Relaxed surfaces of BaSr3Ga3In5Ge15 (R3)

Miller indices refer to the conventional cell with roughly a = 15.7 Å, c = 19.2 Å. A slab's termination, or an adsorbate's site, needn't be the most stable one. Unless it was free, the lattice is the bulk crystal's, which may come from another functional.

A (3-1-21) slab (6 Ba, 18 Ga, 90 Ge, 30 In and 18 Sr atoms), relaxed in r2SCAN with the first 69 atoms held:
162
Lattice="11.0937 0 0 -0.052 24.8218 0 0 0 30.5551" pbc="T T F"
Sr 5.634 17.077 12.324
Sr 2.658 6.614 12.462
Ge 7.53 11.277 12.507
Ge 5.483 9.831 12.588
Ge 3.615 11.508 12.552
Sr 0.841 13.587 12.596
Ba 11.047 19.864 12.739
Sr 10.38 1.161 12.858
Ge 3.556 3.294 12.903
Ge 7.768 3.303 12.914
In 5.686 4.925 12.972
Sr 8.444 8.075 13.076
Ga 6.908 0.979 13.288
Sr 5.519 22.532 13.282
Ge 4.343 0.961 13.395
In 2.025 17.09 13.662
In 9.029 17.082 13.796
Ge 3.577 19.273 13.797
Ge 10.997 10.03 13.9
Ge 10.996 5.297 13.961
Ge 7.56 19.32 14.009
Ge 1.327 23.023 14.224
Ge 3.553 15.045 14.343
Ge 7.518 15.039 14.401
In 9.711 22.907 14.384
Ga 8.905 11.194 14.601
In 2.129 11.149 14.758
In 2.001 3.916 14.909
Ge 9.137 3.929 14.855
Ga 5.519 8.774 14.928
Ga 2.814 0.016 15.167
Ge 8.266 0.137 15.204
Ge 5.418 6.296 15.205
In 0.093 7.707 15.201
Ba 5.561 12.357 15.237
Ga 5.517 18.646 15.28
Ge 0.015 17.157 15.435
In 2.142 20.773 15.443
Ge 5.546 16.079 15.538
Ge 8.969 20.617 15.576
Ge 9.005 13.503 15.719
Ge 2.097 13.608 15.854
Ge 1.204 1.702 16.126
Ge 7.597 9.632 16.144
Ge 9.798 1.876 16.164
Ge 3.608 9.614 16.314
Ga 11.01 14.851 16.449
Ge -0.034 19.471 16.398
Ge 3.436 5.536 16.54
In 7.622 5.463 16.458
Ge 9.013 7.735 16.775
Ge 2.184 7.698 16.887
In 6.834 23.722 17.075
Ge 4.144 23.84 17.104
Sr 5.669 2.179 17.282
Sr 2.641 16.538 17.421
Ge 5.466 19.755 17.546
Ge 7.513 21.201 17.465
Ge 3.597 21.432 17.51
Sr 0.824 23.511 17.554
Ba 11.082 4.966 17.697
Sr 10.363 11.085 17.816
Ge 3.538 13.218 17.861
Ge 7.751 13.227 17.873
In 5.669 14.849 17.93
Sr 8.427 17.999 18.034
Sr 5.554 7.634 18.24
Ga 6.891 10.903 18.246
Ge 4.326 10.885 18.353
Ge 3.198 17.951 7.424
Ge 8.047 18.45 7.588
In 5.461 19.321 8
Sr -0.022 16.756 8.217
Ge 3.764 9.619 8.53
Ge 10.989 0 8.718
Ge 0.009 20.086 8.699
Sr 8.331 21.8 8.704
Ge 7.493 9.544 8.769
In 2.324 7.544 8.995
Ga 6.806 16.787 8.961
Ge 7.508 4.973 9.112
In 8.809 7.298 9.104
Ge 1.335 13.229 9.095
Ge 4.219 16.668 9.226
Ge 3.654 5.229 9.371
In 9.895 12.954 9.71
Sr 5.543 11.782 9.766
In 1.791 1.274 9.917
Ga 9.314 1.306 9.861
In 2.143 18.825 9.925
Ge 9.151 18.869 9.853
Ge 8.184 15.032 10.058
In 0.174 22.508 10.109
Ga 5.497 8.58 10.25
Ge 5.411 21.02 10.193
Ga 5.559 23.514 10.221
Ba 5.606 2.522 10.321
In 2.108 10.897 10.299
Ga 2.735 14.938 10.284
Ge 0.054 7.252 10.424
Ge 8.903 10.575 10.543
Ge 5.733 6.09 10.573
Ge 8.984 3.647 10.738
Ge 2.229 3.747 10.825
Ge 7.632 24.555 11.109
Ge 1.092 16.644 11.22
Ge 9.667 16.741 11.205
Ge 3.577 24.558 11.284
Ge 11.071 9.578 11.41
Ga 11.045 4.924 11.458
In 7.603 20.336 11.579
Ge 3.437 20.472 11.606
Ge 9.049 22.634 11.771
Ge 2.151 22.633 11.904
In 6.927 13.858 12.114
Ge 4.184 13.907 12.169
In 2.099 2.207 18.52
In 9.06 2.208 18.777
Ge 3.664 4.427 18.756
Ge 11.007 19.938 18.875
Ge 7.745 4.545 19.012
Ge 10.929 15.221 18.978
Ge 1.331 8.339 19.108
Ge 3.683 0.199 19.305
Ge 7.492 0.179 19.386
In 9.697 8.027 19.372
Ga 8.942 21.176 19.551
In 2.144 21.099 19.77
In 1.996 13.748 19.949
Ge 9.067 13.846 19.859
Ga 5.597 18.646 19.879
Ga 5.718 3.747 20.137
Ge 5.354 16.168 20.18
Ge 0.101 2.458 20.324
In 2.108 5.98 20.314
Ga 2.909 10.034 20.253
Ge 8.15 10.07 20.273
In 11.037 17.696 20.319
Ba 5.537 22.316 20.267
Ge 9.132 23.525 20.432
Ge 5.592 1.141 20.741
Ge 2.123 23.621 20.723
Ge 9.193 5.782 20.771
Sr 5.476 12.518 20.806
Ga 0.1 0.042 20.851
Ge 9.864 11.732 20.873
Ge 7.852 19.3 20.948
Ge 2.471 17.368 21.239
Ge 3.633 19.423 21.213
In 7.746 15.851 21.287
Ge 1.096 11.657 21.53
Sr 2.991 2.795 21.621
Ge 4.086 7.2 21.649
Ge 0.131 4.567 21.7
Ge 3.586 15.23 21.716
Ge 5.881 5.599 21.864
Sr 0.961 8.499 22.2
In 6.694 8.658 22.16
Ge 9.174 17.832 22.384
Ge 4.091 9.549 22.521
Ba 0.18 14.991 22.47
Ge 7.975 6.346 22.908

A (3-1-21) slab (6 Ba, 18 Ga, 90 Ge, 30 In and 18 Sr atoms), relaxed in r2SCAN with the first 69 atoms held:
162
Lattice="11.0937 0 0 -0.052 24.8218 0 0 0 30.5551" pbc="T T F"
Sr 5.634 17.077 12.324
Sr 2.658 6.614 12.462
Ge 7.53 11.277 12.507
Ge 5.483 9.831 12.588
Ge 3.615 11.508 12.552
Sr 0.841 13.587 12.596
Ba 11.047 19.864 12.739
Sr 10.38 1.161 12.858
Ge 3.556 3.294 12.903
Ge 7.768 3.303 12.914
In 5.686 4.925 12.972
Sr 8.444 8.075 13.076
Ga 6.908 0.979 13.288
Sr 5.519 22.532 13.282
Ge 4.343 0.961 13.395
In 2.025 17.09 13.662
In 9.029 17.082 13.796
Ge 3.577 19.273 13.797
Ge 10.997 10.03 13.9
Ge 10.996 5.297 13.961
Ge 7.56 19.32 14.009
Ge 1.327 23.023 14.224
Ge 3.553 15.045 14.343
Ge 7.518 15.039 14.401
In 9.711 22.907 14.384
Ga 8.905 11.194 14.601
In 2.129 11.149 14.758
In 2.001 3.916 14.909
Ge 9.137 3.929 14.855
Ga 5.519 8.774 14.928
Ga 2.814 0.016 15.167
Ge 8.266 0.137 15.204
Ge 5.418 6.296 15.205
In 0.093 7.707 15.201
Ba 5.561 12.357 15.237
Ga 5.517 18.646 15.28
Ge 0.015 17.157 15.435
In 2.142 20.773 15.443
Ge 5.546 16.079 15.538
Ge 8.969 20.617 15.576
Ge 9.005 13.503 15.719
Ge 2.097 13.608 15.854
Ge 1.204 1.702 16.126
Ge 7.597 9.632 16.144
Ge 9.798 1.876 16.164
Ge 3.608 9.614 16.314
Ga 11.01 14.851 16.449
Ge -0.034 19.471 16.398
Ge 3.436 5.536 16.54
In 7.622 5.463 16.458
Ge 9.013 7.735 16.775
Ge 2.184 7.698 16.887
In 6.834 23.722 17.075
Ge 4.144 23.84 17.104
Sr 5.669 2.179 17.282
Sr 2.641 16.538 17.421
Ge 5.466 19.755 17.546
Ge 7.513 21.201 17.465
Ge 3.597 21.432 17.51
Sr 0.824 23.511 17.554
Ba 11.082 4.966 17.697
Sr 10.363 11.085 17.816
Ge 3.538 13.218 17.861
Ge 7.751 13.227 17.873
In 5.669 14.849 17.93
Sr 8.427 17.999 18.034
Sr 5.554 7.634 18.24
Ga 6.891 10.903 18.246
Ge 4.326 10.885 18.353
Ge 3.2 17.956 7.431
Ge 8.052 18.456 7.585
In 5.462 19.328 8.012
Sr -0.021 16.717 8.237
Ge 3.745 9.575 8.549
Ge 10.983 0.001 8.707
Ge -0.003 20.075 8.706
Sr 8.321 21.809 8.71
Ge 7.502 9.512 8.815
In 2.262 7.529 9.028
Ga 6.82 16.796 8.968
Ge 7.487 4.897 9.064
In 8.758 7.229 9.119
Ge 1.349 13.235 9.078
Ge 4.222 16.683 9.242
Ge 3.604 5.225 9.393
In 9.913 12.955 9.718
Sr 5.536 11.749 9.76
In 1.775 1.269 9.926
Ga 9.316 1.307 9.868
In 2.14 18.825 9.923
Ge 9.146 18.856 9.86
Ge 8.19 15.026 10.054
In 0.165 22.514 10.107
Ge 5.411 21.025 10.202
Ga 5.555 23.516 10.222
Ba 5.585 2.523 10.305
Ga 5.491 8.555 10.252
In 2.103 10.894 10.292
Ga 2.734 14.935 10.283
Ge -0.002 7.245 10.45
Ge 5.716 6.058 10.539
Ge 8.918 10.578 10.551
Ge 8.984 3.65 10.741
Ge 2.195 3.74 10.847
Ge 7.629 24.554 11.112
Ge 1.097 16.646 11.221
Ge 9.669 16.732 11.208
Ge 3.573 24.559 11.283
Ge -0.019 9.578 11.413
Ga 11.033 4.922 11.47
In 7.603 20.334 11.582
Ge 3.433 20.473 11.606
Ge 9.046 22.631 11.774
Ge 2.146 22.635 11.902
In 6.925 13.854 12.11
Ge 4.183 13.906 12.169
In 2.097 2.201 18.519
In 9.055 2.205 18.767
Ge 3.663 4.423 18.756
Ge 10.997 19.94 18.88
Ge 7.737 4.533 19.002
Ge 10.93 15.211 18.978
Ge 1.338 8.325 19.11
Ge 3.684 0.194 19.307
Ge 7.489 0.182 19.383
In 9.703 8.02 19.369
Ga 8.932 21.178 19.547
In 2.125 21.126 19.766
Ge 9.066 13.84 19.861
Ga 5.613 18.63 19.868
In 1.995 13.733 19.953
Ga 5.714 3.739 20.144
Ge 5.361 16.156 20.184
Ge 0.092 2.445 20.312
In 2.114 5.973 20.32
Ga 2.887 10.054 20.25
Ge 8.158 10.065 20.266
In 11.023 17.686 20.308
Ba 5.544 22.312 20.279
Ge 9.132 23.522 20.41
Ge 5.591 1.133 20.74
Ga 0.104 0.019 20.83
Ge 9.181 5.767 20.753
Sr 5.533 12.595 20.758
Ge 2.15 23.622 20.76
Ge 9.859 11.731 20.885
Ge 7.825 19.327 20.968
Ge 3.588 19.36 21.101
Ge 2.433 17.318 21.226
In 7.749 15.853 21.292
Sr 2.98 2.757 21.617
Ge 1.096 11.66 21.552
Ge 0.123 4.56 21.676
Ge 4.052 7.168 21.733
Ge 3.596 15.209 21.719
Ge 5.867 5.583 21.874
In 6.685 8.661 22.13
Sr 0.946 8.505 22.195
Ge 9.167 17.841 22.369
Ge 4.1 9.538 22.504
Ba 0.17 14.987 22.474
Ge 7.964 6.36 22.879

A (10-14) slab (6 Ba, 18 Ga, 90 Ge, 30 In and 18 Sr atoms), relaxed in r2SCAN with the first 54 atoms held:
162
Lattice="15.6767 0 0 0 19.2049 0 0 0 29.1391" pbc="T T F"
Ge 12.328 5.153 12.435
Ge 3.311 14.652 12.45
Ge 9.842 4.846 12.553
Ge 7.838 1.182 12.707
Ge 6.859 8.38 12.746
Ga 5.812 14.406 12.685
In 8.857 17.905 12.754
Ge 7.838 10.724 12.877
Sr 9.112 14.02 13.101
In 2.977 7.459 13.257
In 12.824 7.662 13.329
Ge 2.932 16.973 13.318
Ge 12.901 17.228 13.409
Ga 1.425 13.249 13.482
In 5.316 1.153 13.623
Ge 13.973 3.635 13.564
Ge 10.279 10.765 13.592
Ge 0.918 9.121 13.841
Ge 6.805 16.433 13.756
In 8.675 6.774 13.916
Ge 14.857 18.72 13.891
Ge 2.521 4.969 14.036
Ga 13.281 14.834 14.044
In 9.341 2.817 14.213
Ge 6.377 12.365 14.158
Ge 5.076 8.39 14.503
Ge 10.654 8.478 14.534
Ge 4.908 17.846 14.484
Ge 10.863 18.001 14.539
Sr 14.319 11.529 14.735
Ge 1.945 11.197 14.803
Ga 13.74 1.527 14.927
In 0 5.198 14.921
Ge 0 14.797 14.933
Ga 0.971 17.16 14.868
Ge 14.86 7.75 15.022
Ge 11.278 1.158 15.149
In 4.496 10.864 15.366
Sr 2.118 2.074 15.673
Ge 5.431 2.845 15.746
In 10.344 12.23 15.85
Sr 3.403 14.869 15.919
Ge 11.728 14.468 15.962
Ga 3.963 4.835 16.1
Ba 7.838 9.564 16.149
Ge 7.785 12.987 16.132
In 7.714 15.599 16.141
Ba 7.838 19.192 16.079
Ge 7.744 3.579 16.234
Ge 7.682 6.034 16.248
Sr 12.285 4.154 16.41
Ge 10.269 16.451 16.439
Ge 5.346 6.906 16.511
Sr 13.631 17.085 16.704
Ge 15.646 7.934 7.44
Ge 11.177 1.744 8.151
Ge 14.803 14.851 8.155
In 0.731 5.568 8.258
Ge 4.786 11.183 8.293
Ge 6.67 9.682 8.592
Ge 0.154 16.993 8.646
Ga 13.511 1.579 8.661
Ge 2.52 11.236 8.825
Ge 5.072 4.416 8.905
Ge 2.618 17.396 8.894
Sr 1.368 1.364 9.013
In 4.927 13.687 8.962
Ge 10.83 3.875 9.138
In 13.575 7.721 9.069
Ge 14.705 3.666 9.192
In 0.986 13.306 9.245
In 10.89 13.357 9.162
Ga 9.474 0.442 9.312
Ge 10.465 10.847 9.33
Ge 8.919 15.23 9.429
In 1.438 8.962 9.472
Ge 6.841 5.738 9.748
Ge 14.274 18.666 9.675
Ge 2.968 5.258 9.849
Ge 12.793 5.14 9.866
Ge 12.998 14.767 9.887
Ge 2.893 15.099 9.915
Ga 5.539 2.316 9.97
In 7.939 11.46 10.215
Ga 5.939 7.963 10.335
Ge 9.662 17.407 10.31
Ge 7.884 1.935 10.395
Ga 8.753 4.283 10.358
Ge 7.111 14.052 10.517
Ge 3.443 7.538 10.642
In 12.276 17.174 10.722
Sr 5.577 16.992 10.77
Sr 10.034 8.359 11.172
Ge 13.274 9.286 11.269
In 2.442 18.61 11.335
Ge 3.784 1.712 11.544
Ga 11.737 11.283 11.506
Ge 15.591 0.233 11.645
In 15.531 2.865 11.614
Ge 15.632 9.95 11.612
Sr 4.477 10.535 11.631
Ge 15.619 12.43 11.62
Ba 0.022 6.452 11.705
Ba 0.005 15.87 11.72
Ge 2.392 3.737 11.822
Sr 11.946 1.638 11.896
Ge 13.254 13.287 11.955
Sr 5.441 4.963 12.632
Sr 2.045 7.743 16.772
Ge 11.087 8.324 17.015
Ge 4.502 17.992 16.968
Ga 13.677 7.983 17.147
Ge 2.013 17.592 17.098
Ge 0.044 13.87 17.18
Ge 14.613 1.978 17.276
In 1.064 11.412 17.306
Ge 15.627 4.296 17.407
In 10.791 0.989 17.828
Ge 4.958 10.912 17.942
In 4.984 1.337 17.954
Ge 10.823 10.67 18.023
Ge 2.357 4.322 18.148
Ga 9.245 6.846 18.136
Ge 14.573 10.07 18.191
In 13.243 13.795 18.166
Ge 6.166 16.531 18.154
In 0.727 0.384 18.377
Ge 8.771 2.702 18.41
Ga 5.341 8.432 18.515
Ge 6.943 12.383 18.461
Ge 14.137 5.897 18.676
Sr 9.934 14.154 18.742
In 1.51 15.484 18.712
Ge 10.303 17.661 18.662
Ga 5.402 14.341 18.957
Ge 12.914 1.855 19.122
Sr 6.445 4.873 19.067
Ge 2.761 2.119 19.241
Ga 8.614 10.524 19.225
Ge 2.942 11.637 19.237
Ge 12.766 11.406 19.453
In 7.774 18.339 19.452
Ge 7.693 8.307 19.611
In 12.096 4.368 19.677
Ge 9.536 4.835 19.667
Ge 6.939 1.626 19.821
Sr 12.364 8.254 19.948
Ge 3.281 8.222 19.972
Ge 3.321 13.996 20.086
Ge 15.176 16.511 20.139
Sr 3.187 18.318 20.053
In 1.908 6.068 20.189
In 0.366 8.902 20.213
Ga 12.297 17.753 20.229
Ge 13.039 15.415 20.364
Ba 0.035 12.747 20.506
Ba 15.606 3.018 20.718
Sr 5.58 10.379 20.924
Ge 15.65 18.758 20.877
Ge 14.993 6.438 21.023
Ge 13.331 0.555 21.276
Ge 2.498 10.226 21.332

A (12-32) slab (6 Ba, 18 Ga, 90 Ge, 30 In and 18 Sr atoms), relaxed in r2SCAN with the first 57 atoms held:
162
Lattice="15.7011 0 0 0.0245 19.2049 0 0 0 29.1847" pbc="T T F"
Sr 11.319 14.07 12.041
Sr 2.113 17.13 12.229
Sr 13.362 8.511 12.428
Ge 4.495 8.434 12.497
In 14.863 11.644 12.741
Ga 13.811 17.598 12.702
Ge 11.302 17.848 12.652
Ga 1.978 7.959 12.805
Ge 0.115 14.155 12.817
In 1.069 1.931 12.9
Ge 0.035 4.406 12.972
In 10.786 1.196 13.31
Ge 5.127 10.72 13.293
Ge 10.808 10.803 13.316
Ge 5.015 1.198 13.476
Ge 13.324 4.419 13.639
Ge 9.412 16.48 13.566
In 6.418 6.967 13.681
Ge 2.477 14.049 13.696
Ga 8.842 12.353 13.826
Ge 14.783 0.433 13.927
Ge 6.96 2.745 13.91
Ge 0.942 9.951 13.9
Ga 10.264 8.44 14.125
Ge 14.24 15.57 14.097
Ge 5.358 18.04 14.14
Ge 1.641 5.888 14.208
Ge 12.81 11.619 14.469
Ge 12.945 2.076 14.554
In 3.001 11.539 14.571
Ge 3.02 1.973 14.678
Ge 5.821 4.73 14.937
Ge 7.004 10.952 14.945
Ge 9.73 14.404 14.936
Ge 8.761 1.428 15.053
Ge 7.943 8.63 15.05
In 7.88 18.144 15.059
Ga 3.383 4.367 15.324
In 12.345 14.101 15.375
Sr 10.384 4.321 15.521
Sr 5.945 15.044 15.642
Ge 2.636 15.567 15.684
In 13.433 6.026 15.797
Sr 12.523 17.986 15.769
Ge 0.249 6.762 16.101
Ge 11.671 7.956 16.128
Ge 0.209 9.217 16.148
In 0.153 16.403 16.076
Ge 0.113 19.014 16.132
Ba 0.081 3.232 16.187
Ba 0.032 12.81 16.152
Ga 3.937 17.673 16.163
In 13.363 9.982 16.523
Ge 2.46 0.481 16.614
Sr 3.469 7.671 16.569
Sr 9.964 10.732 16.757
Sr 5.511 2.113 16.956
Ge 12.561 14.756 7.742
Ge 7.746 11.369 7.973
Ge 3.475 4.914 8.164
In 8.612 8.843 8.318
Ge 3.097 17.071 8.331
In 7.279 18.122 8.37
Ge 8.273 1.35 8.506
Ga 5.838 4.828 8.686
Ga 10.362 14.319 8.713
Ge 5.435 10.879 8.936
Sr 6.171 14.591 9.015
In 2.899 7.278 9.106
Ge 12.934 16.715 9.06
Ge 14.707 9.061 9.233
In 14.153 13.342 9.227
Ge 10.537 1.441 9.286
Ge 8.961 16.247 9.32
Ge 13.13 5.011 9.405
Ge 6.931 6.95 9.369
Ga 1.28 18.429 9.374
Ge 1.876 3.814 9.517
Ge 12.929 7.397 9.456
Ge 6.475 2.653 9.594
Ge 9.503 12.221 9.723
Ga 2.517 15.185 9.771
Ge 4.992 17.849 9.756
Ge 10.771 8.424 10.01
Ge 5.096 8.536 9.977
In 10.854 18.027 9.971
Ge 1.821 1.479 10.351
Ge 13.737 11.037 10.407
Ge 14.939 17.241 10.411
In 15.599 5.377 10.455
Ge 0.778 7.886 10.543
Ge 0.185 14.932 10.479
In 4.479 1.146 10.639
Ga 11.262 10.74 10.803
Sr 2.629 10.558 10.874
Sr 13.656 2.297 11.011
In 5.583 12.289 11.245
Ge 10.424 2.858 11.29
In 7.955 3.686 11.544
Ga 11.786 4.967 11.588
Ge 7.891 6.287 11.566
Ge 8.103 13.157 11.565
Ge 8.114 15.622 11.58
Ba 7.9 9.694 11.669
Ge 3.898 14.332 11.655
Ba 7.867 0.118 11.787
Sr 4.444 4.657 11.902
Ge 10.269 6.95 12.007
In 5.555 16.412 11.988
Ge 12.389 2.042 17.037
Ga 5.978 11.213 17.227
Ge 3.447 11.451 17.18
Ga 9.786 1.557 17.312
In 6.98 5.222 17.298
Ge 7.908 7.754 17.362
In 8.934 14.649 17.415
Ge 7.865 17.133 17.46
Ge 3.043 4.403 17.811
Ge 13.044 4.304 17.904
In 2.932 14.024 17.929
Ge 12.906 13.894 18.015
Ge 10.284 7.682 18.24
Ge 1.607 10.067 18.157
Ge 5.5 17.134 18.199
In 14.411 0.613 18.296
Ga 1.08 5.979 18.334
Ge 6.93 13.247 18.476
Ge 14.814 15.49 18.479
Ga 2.345 1.985 18.641
Ge 8.702 3.438 18.554
Ge 6.38 9.155 18.737
Ge 9.33 18.677 18.745
Ge 13.352 11.523 18.75
In 10.779 5.115 18.891
Ge 5 5.155 19.145
Sr 13.862 7.704 19.119
Ga 11.231 17.056 19.13
Sr 2.422 17.383 19.129
Ge 10.872 14.593 19.194
Ge 13.532 17.512 19.238
Ge 5.114 14.891 19.295
Ge 14.907 4.624 19.581
In 0.2 11.976 19.589
In 4.325 7.691 19.806
Ge 1.681 8.064 19.751
Ge 1.003 14.503 19.842
Ge 0.067 2.249 19.911
Ga 11.357 10.919 20.036
Sr 11.443 1.262 20.094
Sr 4.707 11.817 20.098
In 5.909 19.047 20.095
In 8.358 10.178 20.448
Ba 7.965 6.317 20.523
Ge 3.769 1.307 20.621
Ge 10.637 8.593 20.585
Ba 8.061 15.955 20.634
In 5.837 3.005 20.676
Sr 2.214 4.238 20.808
Ge 10.166 12.878 20.867
Ge 8.417 0.193 21.045
Ge 7.65 12.689 20.95
Ge 8.513 2.793 21.065
